Relaxed crystal structures

MgFeBr4 (R-3m), relaxed in r2SCAN+rVV10:
{"group": "R-3m", "cell": {"a": 3.781, "c": 37.427}, "sites": [["Mg", "3a", 0, 0, 0], ["Fe", "3b", 0, 0, 0.5], ["Br", "6c", 0, 0, 0.2057], ["Br", "6c", 0, 0, 0.3738]]}

MgFe2O4 (Imma), relaxed in r2SCAN+rVV10:
{"group": "Imma", "cell": {"a": 5.877, "b": 5.911, "c": 8.306}, "sites": [["Fe", "4e", 0, 0.25, 0.1205], ["Mg", "4b", 0, 0, 0.5], ["Fe", "4d", 0.25, 0.25, 0.75], ["O", "8h", 0, 0.9875, 0.2508], ["O", "8i", 0.2586, 0.25, 0.9875]]}

MoBr3 (Pmmn), relaxed in r2SCAN+rVV10:
{"group": "Pmmn", "origin": 2, "cell": {"a": 11.392, "b": 6.125, "c": 6.577}, "sites": [["Mo", "4e", 0.25, 0.0151, 0.2546], ["Br", "2a", 0.25, 0.25, 0.5792], ["Br", "4f", 0.4124, 0.25, 0.0924], ["Br", "2b", 0.25, 0.75, 0.9441], ["Br", "4f", 0.4052, 0.75, 0.4098]]}

MoBr3 (Pmmn), relaxed in r2SCAN+rVV10:
{"group": "Pmmn", "origin": 2, "cell": {"a": 11.402, "b": 6.041, "c": 6.59}, "sites": [["Mo", "4e", 0.25, 0.0218, 0.256], ["Br", "2a", 0.25, 0.25, 0.5823], ["Br", "4f", 0.4134, 0.25, 0.0929], ["Br", "2b", 0.25, 0.75, 0.9466], ["Br", "4f", 0.4048, 0.75, 0.4106]]}

Fe2NBr (Pna21), relaxed in r2SCAN+rVV10:
{"group": "Pna2_1", "cell": {"a": 6.186, "b": 7.277, "c": 5.879}, "sites": [["Fe", "4a", 0.0483, 0.0601, 0.31], ["Fe", "4a", 0.3659, 0.1865, 0.9462], ["N", "4a", 0.0726, 0.1241, -0.0009], ["Br", "4a", 0.0762, 0.6256, 0.0055]]}

FeBr3 (R-3), relaxed in r2SCAN+rVV10:
{"group": "R-3", "cell": {"a": 6.398, "c": 18.36}, "sites": [["Fe", "6c", 0, 0, 0.3338], ["Br", "18f", 0.3525, 0.0007, 0.0796]]}

MgFe2O4 (Cmcm), relaxed in r2SCAN+rVV10:
{"group": "Cmcm", "cell": {"a": 2.868, "b": 9.58, "c": 9.774}, "sites": [["Mg", "4c", 0, 0.3826, 0.25], ["Fe", "8f", 0, 0.1307, 0.0768], ["O", "4c", 0, 0.0361, 0.25], ["O", "8f", 0, 0.2271, 0.6154], ["O", "4b", 0, 0.5, 0]]}
